Relaxed point defects in Ge7Si9 (P1)

Each is one defect in a periodic cell, named by the atoms that it adds and removes. Nearby atoms may have rearranged, and its site needn't be the most stable one. Unless it was free, the lattice is the bulk crystal's, which may come from another functional.

One Ge vacancy (Ge27Si36, charge +2), loosely relaxed in r2SCAN:
63
Lattice="-4.5209 -10.1074 -0.0004 -4.5219 2.0239 -9.903 4.5129 -8.0815 -9.9011" pbc="T T T"
Ge -4.521 -14.672 -17.864
Si -2.239 -9.653 -17.862
Si -0.023 -9.064 -17.251
Si -3.343 -10.581 -16.02
Si -1.111 -5.576 -16.003
Ge -2.232 -12.599 -15.375
Si 0.02 -7.564 -15.427
Si -2.268 -17.16 -14.831
Si -4.5 -7.063 -14.815
Si 0.032 -12.126 -14.733
Si -2.247 -2.023 -14.741
Ge -3.353 -9.074 -14.161
Si -1.104 -4.037 -14.169
Si -1.065 -8.568 -13.595
Si -3.38 -13.608 -13.539
Ge -2.224 -15.632 -12.976
Si -6.771 -10.576 -12.978
Si 0.034 -10.542 -12.955
Ge -4.475 -5.528 -12.979
Si -2.198 -5.106 -12.351
Si -4.554 -10.121 -12.342
Si 2.264 -10.108 -12.333
Si -3.402 -12.068 -11.719
Si -1.106 -7.127 -11.746
Ge -3.391 -1.527 -11.15
Ge -5.598 -6.602 -11.082
Ge 1.134 -6.582 -11.099
Ge -1.163 -11.397 -11.043
Ge -0.001 -13.56 -10.466
Si -4.477 -8.678 -10.502
Si 2.253 -8.611 -10.521
Ge -2.228 -3.581 -10.514
Ge -4.463 -13.143 -9.857
Ge -2.144 -8.366 -9.921
Ge -9.022 -8.08 -9.889
Ge -6.715 -3.028 -9.857
Si -5.634 -5.095 -9.238
Si 1.137 -5.078 -9.239
Ge -3.388 -0.035 -9.22
Ge -1.146 -14.655 -8.625
Ge -5.603 -9.593 -8.599
Ge 1.259 -9.598 -8.585
Ge -3.379 -4.618 -8.635
Si -4.523 -11.636 -7.994
Ge -2.23 -6.739 -7.996
Ge -6.721 -6.082 -7.356
Ge 0.038 -6.083 -7.373
Si -2.39 -11.198 -7.112
Ge -1.073 -13.147 -6.719
Si -5.609 -8.106 -6.714
Si 1.148 -8.094 -6.712
Ge -3.384 -3.044 -6.733
Si -3.399 -7.585 -6.078
Si -1.094 -2.497 -6.135
Si -2.225 -9.524 -5.467
Ge 0.007 -4.523 -5.488
Si -3.361 -6.043 -4.273
Ge -1.111 -0.979 -4.282
Si -3.359 -10.597 -3.665
Si -1.145 -5.543 -3.645
Si -4.469 -7.03 -2.447
Si -1.138 -4.023 -1.852
Si -3.361 -9.064 -1.834

One Ge vacancy (Ge27Si36, charge -2), loosely relaxed in r2SCAN:
63
Lattice="-4.5209 -10.1074 -0.0004 -4.5219 2.0239 -9.903 4.5129 -8.0815 -9.9011" pbc="T T T"
Si -2.155 -9.69 -17.859
Ge -4.383 -14.714 -17.831
Si 0.005 -9.052 -17.174
Si -3.294 -10.647 -16.022
Si -1.122 -5.57 -15.984
Ge -2.204 -12.712 -15.421
Si 0.022 -7.554 -15.361
Si -4.515 -7.09 -14.813
Si -2.199 -2.068 -14.759
Si 0.039 -12.159 -14.716
Ge -3.339 -9.114 -14.178
Si -1.097 -4.074 -14.154
Si -3.381 -13.664 -13.547
Si -1.054 -8.62 -13.542
Si -6.702 -10.629 -12.991
Ge -2.184 -15.671 -12.947
Si 0.071 -10.627 -12.931
Ge -4.531 -5.638 -12.895
Si -2.231 -5.112 -12.36
Si -4.467 -10.184 -12.316
Si -3.338 -12.199 -11.715
Si -1.116 -7.1 -11.743
Ge -3.35 -1.535 -11.156
Ge -1.021 -11.719 -11.081
Ge 1.151 -6.635 -11.075
Ge -5.646 -6.472 -10.791
Si 2.287 -8.668 -10.483
Si -4.561 -8.645 -10.549
Ge -2.308 -3.635 -10.457
Ge 0.299 -13.788 -10.398
Ge -2.313 -8.113 -9.911
Ge -4.495 1.999 -9.891
Ge 0.034 -3.077 -9.819
Si -6.36 -3.21 -9.693
Ge -1.12 -10.166 -9.187
Si 1.166 -5.108 -9.225
Ge -3.357 -0.058 -9.191
Ge -3.939 -4.457 -8.722
Ge -1.075 -14.719 -8.585
Ge 1.204 -9.668 -8.586
Ge -5.56 -9.629 -8.582
Ge -2.468 -6.532 -8.035
Si -4.472 -11.676 -7.939
Ge -6.462 -5.946 -7.672
Ge -0.051 -6.102 -7.403
Si -2.265 -11.141 -7.308
Ge -1.067 -13.146 -6.708
Si -5.626 -8.071 -6.733
Si 1.157 -8.137 -6.723
Ge -3.425 -3.042 -6.728
Si -1.104 -2.569 -6.155
Si -3.404 -7.619 -6.082
Si -2.232 -9.609 -5.513
Ge 0.026 -4.58 -5.472
Si -6.744 -9.097 -4.926
Si -3.337 -6.091 -4.261
Ge -1.095 -1.048 -4.281
Si -3.31 -10.646 -3.676
Si -1.118 -5.602 -3.61
Si -4.386 -7.156 -2.426
Si -2.222 -2.095 -2.393
Si -3.289 -9.165 -1.843
Si -1.11 -4.102 -1.771

One Ge vacancy (Ge27Si36, charge -4), loosely relaxed in r2SCAN:
63
Lattice="-4.5209 -10.1074 -0.0004 -4.5219 2.0239 -9.903 4.5129 -8.0815 -9.9011" pbc="T T T"
Ge -2.238 -11.088 -19.72
Ge -4.541 -14.668 -17.863
Si -2.258 -9.522 -17.865
Si -0.036 -9.081 -17.226
Si -3.37 -10.571 -16.07
Si -1.133 -5.571 -15.971
Ge -2.243 -12.587 -15.376
Si 0.013 -7.567 -15.396
Si -2.26 -17.164 -14.829
Si -6.704 -12.109 -14.789
Si 0.043 -12.109 -14.719
Ge -3.361 -9.07 -14.18
Si -1.11 -4.036 -14.167
Si -3.417 -13.613 -13.535
Si -1.068 -8.586 -13.538
Ge -2.241 -15.646 -12.955
Si -6.732 -10.584 -12.984
Ge -4.484 -5.542 -12.967
Si -0.022 -10.622 -12.892
Si -2.182 -5.136 -12.353
Si -4.52 -10.121 -12.315
Si 2.22 -10.112 -12.293
Si -3.341 -12.089 -11.741
Si -1.194 -7.173 -11.639
Ge -5.623 -6.63 -11.068
Ge 1.098 -6.635 -11.069
Ge -3.386 -1.522 -11.149
Ge -1.194 -11.349 -10.843
Ge -0.032 -13.569 -10.548
Si -4.408 -8.638 -10.483
Ge -2.228 -3.592 -10.506
Si 2.198 -8.684 -10.396
Ge 4.475 -8.092 -9.911
Ge -4.459 -13.104 -9.84
Ge -2.045 -8.629 -9.736
Si -5.632 -5.062 -9.239
Si 1.141 -5.067 -9.236
Ge -3.385 -0.02 -9.196
Ge -1.132 -14.607 -8.61
Ge 0.817 -9.682 -8.613
Ge -5.575 -9.622 -8.608
Ge -3.366 -4.608 -8.591
Ge -2.232 -6.724 -8.035
Si -4.36 -11.594 -7.939
Si -2.083 -10.839 -7.693
Ge -6.724 -6.086 -7.359
Ge 0.05 -6.106 -7.356
Ge -1.166 -12.956 -6.777
Si 1.198 -8.144 -6.756
Si -5.58 -8.107 -6.721
Ge -3.352 -3.01 -6.712
Si -1.06 -2.474 -6.162
Si -3.354 -7.596 -6.08
Si -2.23 -9.627 -5.599
Ge 0.045 -4.51 -5.486
Si -0.007 -9.072 -4.945
Si -3.366 -6.063 -4.275
Ge -1.101 -0.993 -4.254
Si -3.312 -10.596 -3.705
Si -1.139 -5.537 -3.645
Si -4.456 -7.096 -2.45
Si -3.37 -9.109 -1.865
Si -1.149 -4.026 -1.833

One Ge vacancy (Ge27Si36, charge +1, atomic moments summing to 0.4 μB), loosely relaxed in r2SCAN:
63
Lattice="-4.5209 -10.1074 -0.0004 -4.5219 2.0239 -9.903 4.5129 -8.0815 -9.9011" pbc="T T T"
Ge -4.522 -16.16 -19.775
Ge -4.531 -14.659 -17.858
Si -2.251 -9.647 -17.863
Si -0.028 -9.071 -17.253
Si -3.37 -10.586 -16.031
Si -1.116 -5.575 -16.001
Ge -2.241 -12.597 -15.375
Si 0.023 -7.564 -15.433
Si -2.26 -17.164 -14.835
Si -4.53 -7.071 -14.822
Si 0.022 -12.13 -14.728
Si -2.236 -2.026 -14.741
Ge -3.361 -9.076 -14.171
Si -1.11 -4.041 -14.158
Si -1.068 -8.563 -13.605
Si -3.385 -13.61 -13.538
Ge -2.219 -15.634 -12.977
Si -6.774 -10.576 -12.973
Si 0.031 -10.542 -12.963
Ge -4.48 -5.537 -12.98
Si -4.551 -10.122 -12.337
Si 2.262 -10.107 -12.337
Si -2.203 -5.107 -12.349
Si -3.394 -12.067 -11.711
Si -1.114 -7.126 -11.75
Ge -5.601 -6.611 -11.076
Ge 1.131 -6.58 -11.101
Ge -3.387 -1.528 -11.147
Ge -1.158 -11.342 -11.026
Ge -0.009 -13.539 -10.459
Si -4.46 -8.681 -10.491
Si 2.25 -8.615 -10.518
Ge -2.221 -3.584 -10.507
Ge -2.099 -8.416 -9.93
Ge -6.717 -3.03 -9.854
Ge -4.462 -13.124 -9.834
Si -5.631 -5.098 -9.233
Si 1.14 -5.071 -9.238
Ge -3.388 -0.035 -9.217
Ge -1.15 -14.625 -8.602
Ge -5.591 -9.617 -8.595
Ge 1.212 -9.604 -8.607
Ge -3.373 -4.635 -8.631
Si -4.475 -11.633 -7.952
Ge -2.22 -6.766 -8
Ge -6.724 -6.088 -7.352
Ge 0.039 -6.082 -7.368
Si -2.284 -11.096 -7.279
Ge -1.122 -13.108 -6.7
Si -5.599 -8.111 -6.72
Si 1.139 -8.105 -6.714
Ge -3.383 -3.055 -6.726
Si -3.384 -7.609 -6.071
Si -1.102 -2.495 -6.149
Si -2.25 -9.583 -5.48
Ge 0.007 -4.517 -5.481
Si -3.362 -6.048 -4.276
Ge -1.103 -0.987 -4.281
Si -3.355 -10.581 -3.649
Si -1.146 -5.547 -3.647
Si -4.468 -7.021 -2.437
Si -1.137 -4.025 -1.851
Si -3.369 -9.068 -1.818

One Ge vacancy (Ge27Si36, charge -1, atomic moments summing to 0.5 μB), loosely relaxed in r2SCAN:
63
Lattice="-4.5209 -10.1074 -0.0004 -4.5219 2.0239 -9.903 4.5129 -8.0815 -9.9011" pbc="T T T"
Si -2.154 -9.68 -17.862
Ge -4.397 -14.723 -17.812
Si 0.007 -9.063 -17.177
Si -3.293 -10.654 -16.037
Si -1.131 -5.577 -15.975
Ge -2.205 -12.718 -15.447
Si 0.023 -7.558 -15.366
Si -6.719 -12.165 -14.75
Si -4.515 -7.102 -14.81
Si 0.032 -12.167 -14.736
Ge -3.331 -9.119 -14.179
Si -1.094 -4.065 -14.158
Si -3.382 -13.653 -13.558
Si -1.053 -8.622 -13.548
Si -6.697 -10.616 -12.975
Ge -2.198 -15.657 -12.947
Si 0.062 -10.632 -12.947
Ge -4.501 -5.591 -12.92
Si -2.208 -5.103 -12.353
Si -4.467 -10.166 -12.314
Si -3.339 -12.187 -11.713
Si -1.111 -7.104 -11.743
Ge -3.347 -1.533 -11.155
Ge -1.025 -11.709 -11.085
Ge 1.153 -6.63 -11.072
Ge -5.643 -6.581 -10.933
Si -4.519 -8.676 -10.485
Si 2.282 -8.667 -10.484
Ge -2.295 -3.621 -10.459
Ge 0.282 -13.774 -10.402
Ge -2.28 -8.11 -9.887
Ge -4.51 1.995 -9.868
Ge 0.043 -3.08 -9.818
Si -6.385 -3.16 -9.744
Ge -1.11 -10.175 -9.179
Si 1.172 -5.107 -9.222
Ge -3.359 -0.06 -9.19
Ge -3.918 -4.471 -8.745
Ge -1.069 -14.725 -8.583
Ge 1.203 -9.66 -8.58
Ge -5.57 -9.643 -8.548
Ge -2.452 -6.537 -8.015
Si -4.464 -11.683 -7.94
Ge -6.479 -6.023 -7.656
Ge -0.045 -6.091 -7.399
Si -2.261 -11.14 -7.298
Ge -1.067 -13.148 -6.708
Si -5.631 -8.096 -6.7
Si 1.153 -8.13 -6.713
Ge -3.415 -3.046 -6.73
Si -1.095 -2.564 -6.153
Si -3.408 -7.623 -6.075
Si -2.232 -9.604 -5.503
Ge 0.032 -4.571 -5.47
Si -6.754 -9.105 -4.907
Si -3.342 -6.089 -4.264
Ge -1.105 -1.042 -4.268
Si -3.306 -10.646 -3.671
Si -1.127 -5.581 -3.614
Si -4.407 -7.135 -2.428
Si -2.236 -2.085 -2.396
Si -3.352 -9.153 -1.828
Si -1.105 -4.07 -1.792

One Ge vacancy (Ge27Si36, charge -3, atomic moments summing to 0.5 μB), loosely relaxed in r2SCAN:
63
Lattice="-4.5209 -10.1074 -0.0004 -4.5219 2.0239 -9.903 4.5129 -8.0815 -9.9011" pbc="T T T"
Ge -2.216 -11.086 -19.712
Ge -4.544 -14.659 -17.859
Si -2.218 -9.537 -17.851
Si -0.007 -9.094 -17.218
Si -3.367 -10.568 -16.07
Si -1.137 -5.57 -15.978
Ge -2.251 -12.586 -15.372
Si 0.023 -7.557 -15.406
Si -2.256 -17.159 -14.823
Si -6.715 -12.115 -14.79
Si 0.037 -12.119 -14.738
Ge -3.365 -9.072 -14.179
Si -1.106 -4.029 -14.162
Si -1.071 -8.563 -13.561
Si -3.407 -13.614 -13.525
Si -6.758 -10.582 -12.992
Si 0.018 -10.578 -12.957
Ge -4.473 -5.543 -12.973
Ge -2.242 -15.644 -12.94
Si -2.176 -5.128 -12.352
Si -4.552 -10.111 -12.322
Si 2.241 -10.097 -12.296
Si -3.374 -12.068 -11.725
Si -1.185 -7.166 -11.659
Ge -5.626 -6.613 -11.076
Ge 1.101 -6.641 -11.063
Ge -3.384 -1.52 -11.146
Ge -1.173 -11.338 -10.986
Ge -0.018 -13.536 -10.498
Si -4.449 -8.635 -10.489
Ge -2.219 -3.589 -10.507
Si 2.216 -8.68 -10.395
Ge 4.482 -8.081 -9.901
Ge -4.457 -13.104 -9.819
Ge -2.095 -8.638 -9.809
Si -5.626 -5.071 -9.234
Si 1.139 -5.072 -9.233
Ge -3.392 -0.02 -9.194
Ge -1.142 -14.597 -8.594
Ge 0.876 -9.723 -8.627
Ge -5.587 -9.63 -8.607
Ge -3.356 -4.636 -8.605
Ge -2.23 -6.772 -8.035
Si -4.378 -11.598 -7.919
Si -2.122 -10.856 -7.61
Ge -6.728 -6.087 -7.354
Ge 0.048 -6.129 -7.365
Ge -1.165 -12.962 -6.756
Si 1.191 -8.165 -6.764
Si -5.583 -8.111 -6.722
Ge -3.335 -3.031 -6.719
Si -1.059 -2.494 -6.157
Si -3.361 -7.607 -6.069
Si -2.244 -9.629 -5.558
Ge 0.044 -4.528 -5.492
Si -0.012 -9.079 -4.945
Si -3.365 -6.054 -4.271
Ge -1.1 -0.995 -4.262
Si -3.331 -10.581 -3.679
Si -1.137 -5.543 -3.645
Si -4.469 -7.056 -2.434
Si -3.374 -9.082 -1.844
Si -1.145 -4.024 -1.836

One Si vacancy (Ge28Si35, charge +2), loosely relaxed in r2SCAN:
63
Lattice="-4.5209 -10.1074 -0.0004 -4.5219 2.0239 -9.903 4.5129 -8.0815 -9.9011" pbc="T T T"
Ge -4.515 -14.664 -17.91
Si -2.187 -9.628 -17.825
Si -0.009 -9.042 -17.199
Si -3.358 -10.572 -16.035
Si -1.112 -5.541 -15.987
Ge -2.203 -12.559 -15.391
Si 0.02 -7.53 -15.395
Si -2.265 -17.139 -14.828
Si -4.51 -7.074 -14.833
Si -6.737 -12.126 -14.745
Si 0.054 -12.125 -14.725
Ge -3.344 -9.069 -14.164
Si -1.107 -4.024 -14.177
Si -3.407 -13.624 -13.578
Si -1.062 -8.577 -13.566
Ge -2.225 -15.621 -12.97
Si -6.723 -10.588 -12.958
Si 0.046 -10.58 -12.954
Ge -4.485 -5.517 -12.963
Si -2.201 -5.077 -12.375
Si -4.5 -10.117 -12.328
Si 2.263 -10.129 -12.312
Si -1.113 -7.072 -11.761
Si -3.381 -12.131 -11.725
Ge -1.097 -11.622 -11.112
Ge -5.638 -6.668 -11.137
Ge 1.137 -6.592 -11.092
Ge -3.378 -1.516 -11.143
Ge 0.114 -13.706 -10.453
Si -4.491 -8.653 -10.465
Si 2.263 -8.628 -10.504
Ge -2.308 -3.599 -10.489
Ge -2.251 -8.08 -9.902
Ge -4.528 1.997 -9.9
Ge -6.616 -3.068 -9.778
Ge 0.029 -3.046 -9.834
Ge -1.116 -10.142 -9.178
Si 1.134 -5.076 -9.236
Ge -3.385 -0.038 -9.2
Ge -3.685 -4.558 -8.655
Ge -1.144 -14.638 -8.598
Ge -5.595 -9.638 -8.587
Ge 1.19 -9.622 -8.603
Si -4.48 -11.655 -7.952
Ge -2.346 -6.574 -7.987
Ge -0.002 -6.066 -7.385
Si -2.278 -11.105 -7.317
Ge -6.69 -6.102 -7.346
Ge -1.111 -13.106 -6.7
Si -5.548 -8.123 -6.734
Si 1.17 -8.102 -6.73
Ge -3.42 -3.009 -6.715
Si -1.1 -2.536 -6.169
Si -3.361 -7.6 -6.072
Si -2.225 -9.589 -5.503
Ge 0.03 -4.53 -5.47
Si -3.358 -6.063 -4.274
Ge -1.104 -0.992 -4.28
Si -3.301 -10.612 -3.67
Si -1.153 -5.543 -3.64
Si -4.456 -7.081 -2.458
Si -3.407 -9.088 -1.827
Si -1.115 -4.051 -1.824

One Si vacancy (Ge28Si35, charge -2, atomic moments summing to 1.1 μB), loosely relaxed in r2SCAN:
63
Lattice="-4.5209 -10.1074 -0.0004 -4.5219 2.0239 -9.903 4.5129 -8.0815 -9.9011" pbc="T T T"
Ge -0.017 -6.048 -19.779
Si -2.191 -9.663 -17.89
Ge -4.404 -14.674 -17.826
Si -0.022 -9.064 -17.207
Si -3.313 -10.607 -16.046
Si -1.125 -5.553 -15.99
Ge -2.22 -12.674 -15.465
Si 0.017 -7.545 -15.399
Si -6.737 -12.126 -14.753
Si -4.526 -7.06 -14.814
Si 0.018 -12.128 -14.743
Ge -3.357 -9.081 -14.178
Si -1.11 -4.033 -14.171
Si -3.404 -13.607 -13.573
Si -1.068 -8.587 -13.567
Ge -2.233 -15.628 -12.981
Si -6.736 -10.586 -12.963
Si 0.045 -10.592 -12.955
Ge -4.52 -5.546 -12.928
Si -2.221 -5.068 -12.359
Si -4.514 -10.111 -12.311
Si 2.267 -10.135 -12.308
Si -1.127 -7.074 -11.754
Si -3.389 -12.126 -11.735
Ge -3.394 -1.53 -11.15
Ge -1.094 -11.659 -11.123
Ge 1.137 -6.597 -11.086
Ge -5.667 -6.49 -10.923
Ge 0.155 -13.697 -10.464
Si -4.542 -8.603 -10.486
Si 2.262 -8.638 -10.492
Ge -2.292 -3.605 -10.446
Ge -2.284 -8.082 -9.886
Ge -4.489 -13.146 -9.831
Ge -6.479 -3.287 -9.752
Ge -1.13 -10.143 -9.197
Si 1.153 -5.073 -9.228
Ge -3.386 -0.03 -9.204
Ge -3.767 -4.566 -8.672
Ge -1.102 -14.69 -8.607
Ge -5.595 -9.599 -8.561
Ge 1.191 -9.636 -8.58
Ge -2.358 -6.538 -7.978
Si -4.481 -11.637 -7.948
Ge -6.476 -5.932 -7.711
Ge 0.005 -6.08 -7.379
Si -2.276 -11.104 -7.307
Ge -1.086 -13.117 -6.719
Si 1.169 -8.101 -6.71
Si -5.645 -8.031 -6.727
Ge -3.396 -3.023 -6.729
Si -3.414 -7.6 -6.081
Si -1.1 -2.51 -6.144
Si -2.246 -9.576 -5.499
Ge 0.018 -4.527 -5.473
Si -6.766 -9.068 -4.946
Si -3.362 -6.058 -4.274
Ge -1.115 -0.984 -4.266
Si -3.326 -10.605 -3.663
Si -1.148 -5.533 -3.621
Si -4.458 -7.101 -2.452
Si -3.365 -9.096 -1.83
Si -1.162 -4.046 -1.786

One Si vacancy (Ge28Si35, charge -4), loosely relaxed in r2SCAN:
63
Lattice="-4.5209 -10.1074 -0.0004 -4.5219 2.0239 -9.903 4.5129 -8.0815 -9.9011" pbc="T T T"
Si -2.196 -9.663 -17.9
Ge -4.37 -14.666 -17.848
Si -0.021 -9.074 -17.21
Si -3.313 -10.589 -16.039
Si -1.111 -5.548 -16.001
Ge -2.203 -12.662 -15.489
Si 0.026 -7.547 -15.41
Si -4.528 -7.044 -14.805
Si -6.735 -12.131 -14.747
Si 0.033 -12.113 -14.739
Ge -3.365 -9.074 -14.175
Si -1.111 -4.043 -14.164
Si -3.394 -13.612 -13.592
Si -1.063 -8.583 -13.566
Ge -2.219 -15.64 -12.998
Si -6.747 -10.593 -12.958
Si 0.041 -10.591 -12.944
Ge -4.557 -5.586 -12.88
Si 2.27 -10.157 -12.296
Si -4.516 -10.134 -12.312
Si -2.246 -5.071 -12.348
Si -3.407 -12.14 -11.753
Si -1.134 -7.071 -11.752
Ge -1.125 -11.662 -11.133
Ge 1.133 -6.598 -11.094
Ge -3.407 -1.552 -11.135
Ge -5.7 -6.438 -10.786
Ge 0.13 -13.675 -10.487
Si -4.567 -8.587 -10.541
Si 2.257 -8.642 -10.491
Ge -2.315 -3.639 -10.398
Ge -2.304 -8.079 -9.889
Ge 4.506 -8.073 -9.9
Ge 0.018 -3.04 -9.836
Ge -6.52 -3.384 -9.69
Ge -1.132 -10.128 -9.205
Si 1.154 -5.07 -9.226
Ge -3.381 -0.029 -9.203
Ge -1.108 -14.686 -8.62
Ge -5.576 -9.586 -8.586
Ge 1.201 -9.634 -8.567
Ge -3.819 -4.61 -8.612
Ge -2.312 -6.511 -7.979
Si -4.482 -11.634 -7.944
Ge -6.419 -5.817 -7.835
Ge 0.037 -6.096 -7.361
Si -2.273 -11.1 -7.316
Si -5.631 -7.975 -6.779
Ge -1.085 -13.116 -6.719
Si 1.184 -8.1 -6.696
Ge -3.364 -3.025 -6.738
Si -3.39 -7.595 -6.1
Si -1.098 -2.499 -6.128
Si -2.249 -9.582 -5.5
Ge 0.02 -4.526 -5.461
Si -6.747 -9.055 -4.988
Si -3.361 -6.06 -4.279
Ge -1.109 -0.98 -4.265
Si -3.338 -10.606 -3.662
Si -1.148 -5.547 -3.604
Si -4.449 -7.111 -2.455
Si -3.323 -9.103 -1.849
Si -1.19 -4.087 -1.738

One Si vacancy (Ge28Si35, charge +1, atomic moments summing to 0.5 μB), loosely relaxed in r2SCAN:
63
Lattice="-4.5209 -10.1074 -0.0004 -4.5219 2.0239 -9.903 4.5129 -8.0815 -9.9011" pbc="T T T"
Ge -0.014 -6.07 -19.79
Ge -4.483 -14.675 -17.867
Si -2.187 -9.639 -17.843
Si -0.014 -9.05 -17.202
Si -3.339 -10.594 -16.043
Si -1.127 -5.552 -15.987
Ge -2.219 -12.611 -15.4
Si 0.011 -7.54 -15.389
Si -2.269 -17.149 -14.824
Si -6.736 -12.128 -14.754
Si -4.52 -7.078 -14.824
Si 0.037 -12.134 -14.738
Ge -3.344 -9.077 -14.171
Si -1.11 -4.028 -14.176
Si -3.414 -13.617 -13.561
Si -1.065 -8.586 -13.564
Ge -2.235 -15.624 -12.965
Si -6.716 -10.584 -12.968
Si 0.047 -10.589 -12.961
Ge -4.491 -5.522 -12.957
Si -2.205 -5.072 -12.373
Si -4.5 -10.102 -12.323
Si 2.26 -10.129 -12.308
Si -1.118 -7.073 -11.758
Si -3.379 -12.125 -11.715
Ge -3.373 -1.504 -11.158
Ge -1.08 -11.635 -11.113
Ge 1.136 -6.596 -11.087
Ge -5.632 -6.567 -11.037
Ge 0.142 -13.719 -10.451
Si -4.506 -8.627 -10.458
Si 2.265 -8.63 -10.498
Ge -2.304 -3.587 -10.489
Ge -2.259 -8.084 -9.898
Ge -6.525 -3.146 -9.779
Ge 0.029 -3.046 -9.826
Ge -1.121 -10.15 -9.18
Si 1.142 -5.076 -9.237
Ge -3.384 -0.034 -9.2
Ge -3.756 -4.544 -8.71
Ge -1.122 -14.664 -8.599
Ge -5.597 -9.623 -8.572
Ge 1.186 -9.626 -8.6
Si -4.48 -11.647 -7.953
Ge -2.378 -6.564 -7.992
Ge -6.606 -6.05 -7.48
Ge -0.016 -6.063 -7.398
Si -2.279 -11.107 -7.309
Ge -1.1 -13.111 -6.709
Si -5.59 -8.107 -6.714
Si 1.158 -8.103 -6.722
Ge -3.419 -3.017 -6.723
Si -1.095 -2.529 -6.167
Si -3.389 -7.6 -6.074
Si -2.235 -9.582 -5.502
Ge 0.027 -4.532 -5.48
Si -3.357 -6.062 -4.274
Ge -1.109 -0.991 -4.267
Si -3.301 -10.607 -3.665
Si -1.146 -5.537 -3.643
Si -4.458 -7.091 -2.458
Si -3.388 -9.083 -1.815
Si -1.113 -4.041 -1.827

One Si vacancy (Ge28Si35, charge -1, atomic moments summing to 0.5 μB), loosely relaxed in r2SCAN:
63
Lattice="-4.5209 -10.1074 -0.0004 -4.5219 2.0239 -9.903 4.5129 -8.0815 -9.9011" pbc="T T T"
Ge -0.015 -6.054 -19.779
Si -2.178 -9.635 -17.853
Ge -4.411 -14.686 -17.826
Si -0.013 -9.032 -17.181
Si -3.313 -10.616 -16.039
Si -1.144 -5.542 -15.988
Ge -2.221 -12.682 -15.461
Si 0.008 -7.524 -15.376
Si -2.259 -17.15 -14.818
Si -6.736 -12.13 -14.76
Si -4.53 -7.068 -14.814
Si 0.014 -12.135 -14.741
Ge -3.35 -9.086 -14.18
Si -1.114 -4.032 -14.168
Si -3.402 -13.616 -13.571
Si -1.069 -8.587 -13.558
Ge -2.225 -15.623 -12.961
Si -6.713 -10.582 -12.983
Si 0.046 -10.597 -12.957
Ge -4.522 -5.555 -12.925
Si -2.226 -5.071 -12.363
Si -4.489 -10.127 -12.319
Si 2.262 -10.128 -12.313
Si -1.128 -7.072 -11.752
Si -3.363 -12.148 -11.725
Ge -3.368 -1.495 -11.165
Ge -1.053 -11.667 -11.1
Ge 1.136 -6.598 -11.083
Ge -5.664 -6.542 -10.937
Si -4.538 -8.638 -10.49
Si 2.265 -8.635 -10.494
Ge -2.307 -3.584 -10.473
Ge 0.213 -13.741 -10.431
Ge -2.294 -8.08 -9.897
Ge 0.03 -3.045 -9.826
Ge -6.394 -3.176 -9.75
Ge -1.131 -10.143 -9.187
Si 1.151 -5.077 -9.233
Ge -3.382 -0.028 -9.196
Ge -3.844 -4.466 -8.712
Ge -1.094 -14.695 -8.593
Ge -5.593 -9.609 -8.557
Ge 1.183 -9.625 -8.589
Ge -2.446 -6.525 -8.011
Si -4.482 -11.646 -7.95
Ge -6.484 -5.989 -7.671
Ge -0.051 -6.06 -7.404
Si -2.279 -11.108 -7.306
Ge -1.084 -13.115 -6.717
Si -5.649 -8.064 -6.708
Si 1.139 -8.098 -6.72
Ge -3.422 -3.009 -6.723
Si -1.104 -2.523 -6.156
Si -3.426 -7.597 -6.079
Si -2.246 -9.574 -5.508
Ge 0.016 -4.536 -5.482
Si -3.36 -6.058 -4.273
Ge -1.119 -0.998 -4.278
Si -3.323 -10.612 -3.677
Si -1.142 -5.545 -3.631
Si -4.436 -7.108 -2.445
Si -3.37 -9.118 -1.837
Si -1.117 -4.024 -1.827

One Si vacancy (Ge28Si35, charge -3, atomic moments summing to 0.6 μB), loosely relaxed in r2SCAN:
63
Lattice="-4.5209 -10.1074 -0.0004 -4.5219 2.0239 -9.903 4.5129 -8.0815 -9.9011" pbc="T T T"
Ge -4.387 -14.662 -17.853
Si -2.199 -9.647 -17.879
Si -0.028 -9.046 -17.202
Si -3.317 -10.592 -16.031
Si -1.117 -5.54 -16.002
Ge -2.215 -12.664 -15.468
Si 0.016 -7.534 -15.391
Si -6.737 -12.136 -14.754
Si -4.528 -7.044 -14.81
Si 0.022 -12.123 -14.727
Ge -3.367 -9.074 -14.175
Si -1.11 -4.042 -14.166
Si -3.394 -13.622 -13.58
Si -1.07 -8.583 -13.559
Ge -2.212 -15.639 -12.983
Si -6.738 -10.595 -12.972
Si 0.044 -10.587 -12.943
Ge -4.554 -5.588 -12.89
Si -2.245 -5.078 -12.365
Si -4.504 -10.146 -12.319
Si 2.271 -10.147 -12.302
Si -1.132 -7.069 -11.752
Si -3.39 -12.15 -11.749
Ge -1.096 -11.668 -11.116
Ge 1.136 -6.598 -11.091
Ge -3.401 -1.529 -11.149
Ge -5.661 -6.449 -10.788
Ge 0.164 -13.701 -10.462
Si -4.57 -8.608 -10.548
Si 2.263 -8.635 -10.491
Ge -2.31 -3.616 -10.448
Ge -9.039 -8.075 -9.901
Ge -2.31 -8.096 -9.91
Ge 0.022 -3.038 -9.834
Ge -6.463 -3.33 -9.676
Ge -1.132 -10.133 -9.199
Si 1.144 -5.074 -9.23
Ge -3.378 -0.029 -9.201
Ge -1.111 -14.679 -8.609
Ge -5.578 -9.593 -8.587
Ge 1.195 -9.629 -8.578
Ge -3.779 -4.559 -8.647
Ge -2.369 -6.546 -7.999
Si -4.485 -11.637 -7.946
Ge -6.437 -5.846 -7.789
Ge -0.004 -6.082 -7.376
Si -2.277 -11.103 -7.314
Si -5.64 -7.999 -6.768
Ge -1.089 -13.113 -6.715
Si 1.168 -8.095 -6.714
Ge -3.411 -3.012 -6.726
Si -3.408 -7.599 -6.087
Si -1.108 -2.516 -6.146
Si -2.247 -9.581 -5.504
Ge 0.013 -4.532 -5.466
Si -6.753 -9.056 -4.969
Si -3.359 -6.06 -4.272
Ge -1.115 -0.99 -4.278
Si -3.333 -10.609 -3.666
Si -1.145 -5.551 -3.608
Si -4.433 -7.117 -2.446
Si -3.311 -9.108 -1.842
Si -1.174 -4.073 -1.758
